Relaxed surfaces of Tl2Bi2SnO6 (P-3)

Miller indices refer to the conventional cell with roughly a = 5.9 Å, c = 7.6 Å. A slab's termination, or an adsorbate's site, needn't be the most stable one. Unless it was free, the lattice is the bulk crystal's, which may come from another functional.

A (0001) slab (4 Bi, 12 O, 2 Sn and 4 Tl atoms), relaxed in r2SCAN:
22
Lattice="5.7797 0 0 -2.8898 5.0054 0 0 0 27.1946" pbc="T T F"
Tl 2.89 1.668 7.007
O 4.035 0.493 8.875
O 1.3 1.264 8.875
O 3.335 3.248 8.875
Bi 0 3.337 9.346
Sn 0 0 9.89
Bi 2.89 1.668 10.435
O -0.442 1.762 10.908
O 1.585 3.741 10.908
O -1.143 4.507 10.908
Tl 0 3.337 12.764
Tl 2.89 1.668 14.431
O 4.033 0.498 16.287
O 1.305 1.264 16.287
O 3.332 3.243 16.287
Bi 0 3.337 16.759
Sn 0 0 17.304
Bi 2.89 1.668 17.848
O -0.445 1.757 18.32
O 1.59 3.741 18.32
O -1.145 4.512 18.32
Tl 0 3.337 20.187

A (0001) slab with CO added as an adsorbate (12 Bi, 1 C, 37 O, 6 Sn and 12 Tl atoms), relaxed in r2SCAN with the first 33 atoms held:
68
Lattice="0 10.0107 0 -8.6695 5.0054 0 0 0 27.1946" pbc="T T F"
Tl -2.89 1.668 5.757
Tl -5.78 6.674 5.757
Tl 0 6.674 5.757
O -2.445 3.248 7.625
O -4.634 5.499 7.625
O -7.37 6.269 7.625
O -1.59 6.269 7.625
O -5.335 8.253 7.625
O -7.524 10.504 7.625
O -1.745 10.504 7.625
O -4.48 11.275 7.625
O -8.225 13.259 7.625
Bi -5.78 3.337 8.096
Bi 0 3.337 8.096
Bi -2.89 8.342 8.096
Sn 0 0 8.64
Sn -2.89 5.005 8.64
Sn -5.78 10.011 8.64
Bi -2.89 1.668 9.185
Bi -5.78 6.674 9.185
Bi 0 6.674 9.185
O -0.442 1.762 9.658
O -4.195 3.741 9.658
O -6.922 4.507 9.658
O -1.143 4.507 9.658
O -3.332 6.767 9.658
O -7.085 8.747 9.658
O -1.305 8.747 9.658
O -4.033 9.513 9.658
O -6.222 11.773 9.658
Tl -5.78 3.337 11.514
Tl 0 3.337 11.514
Tl -2.89 8.342 11.514
Tl -2.898 1.68 13.179
Tl -5.788 6.685 13.183
Tl -0.008 6.686 13.179
O -2.455 3.257 15.035
O -4.646 5.513 15.036
O -7.378 6.284 15.036
O -1.597 6.285 15.035
O -5.345 8.265 15.035
O -7.537 10.519 15.036
O -1.758 10.52 15.036
O -4.486 11.29 15.036
O -8.235 13.268 15.035
Bi -0.009 3.349 15.508
Bi -5.789 3.352 15.508
Bi -2.902 8.356 15.508
Sn -0.01 0.013 16.053
Sn -2.9 5.019 16.052
Sn -5.789 10.024 16.053
Bi -2.9 1.682 16.596
Bi -5.79 6.688 16.604
Bi -0.01 6.688 16.595
O -0.456 1.771 17.071
O -4.198 3.754 17.071
O -6.934 4.527 17.071
O -1.155 4.527 17.068
O -3.346 6.776 17.071
O -7.088 8.759 17.071
O -1.308 8.759 17.069
O -4.045 9.532 17.071
O -6.236 11.781 17.068
Tl -5.79 3.353 18.932
Tl -0.008 3.35 18.932
Tl -2.902 8.354 18.932
C -5.8 6.689 20.434
O -5.802 6.69 21.561

A (0001) slab (12 Bi, 36 O, 6 Sn and 12 Tl atoms), relaxed in HSE06+D4 with the first 33 atoms held:
66
Lattice="0 10.0107 0 -8.6695 5.0054 0 0 0 27.1946" pbc="T T F"
Tl -2.89 1.668 5.757
Tl -5.78 6.674 5.757
Tl 0 6.674 5.757
O -2.445 3.248 7.625
O -4.634 5.499 7.625
O -7.37 6.269 7.625
O -1.59 6.269 7.625
O -5.335 8.253 7.625
O -7.524 10.504 7.625
O -1.745 10.504 7.625
O -4.48 11.275 7.625
O -8.225 13.259 7.625
Bi -5.78 3.337 8.096
Bi 0 3.337 8.096
Bi -2.89 8.342 8.096
Sn 0 0 8.64
Sn -2.89 5.005 8.64
Sn -5.78 10.011 8.64
Bi -2.89 1.668 9.185
Bi -5.78 6.674 9.185
Bi 0 6.674 9.185
O -0.442 1.762 9.658
O -4.195 3.741 9.658
O -6.922 4.507 9.658
O -1.143 4.507 9.658
O -3.332 6.767 9.658
O -7.085 8.747 9.658
O -1.305 8.747 9.658
O -4.033 9.513 9.658
O -6.222 11.773 9.658
Tl -5.78 3.337 11.514
Tl 0 3.337 11.514
Tl -2.89 8.342 11.514
Tl -2.89 1.668 12.96
Tl -5.78 6.674 12.96
Tl 0 6.674 12.96
O -2.451 3.246 14.805
O -4.633 5.505 14.805
O -7.365 6.265 14.805
O -1.586 6.265 14.805
O -5.341 8.251 14.805
O -7.523 10.51 14.805
O -1.743 10.51 14.805
O -4.475 11.271 14.805
O -8.23 13.256 14.805
Bi -5.78 3.337 15.311
Bi 0 3.337 15.311
Bi -2.89 8.342 15.311
Sn 0 0 15.818
Sn -2.89 5.005 15.818
Sn -5.78 10.011 15.818
Bi -2.89 1.668 16.324
Bi -5.78 6.674 16.324
Bi 0 6.674 16.324
O -0.444 1.752 16.829
O -4.185 3.745 16.829
O -6.93 4.513 16.829
O -1.151 4.513 16.829
O -3.333 6.757 16.829
O -7.075 8.751 16.829
O -1.296 8.751 16.829
O -4.041 9.519 16.829
O -6.223 11.763 16.829
Tl -5.78 3.337 18.734
Tl 0 3.337 18.734
Tl -2.89 8.342 18.734
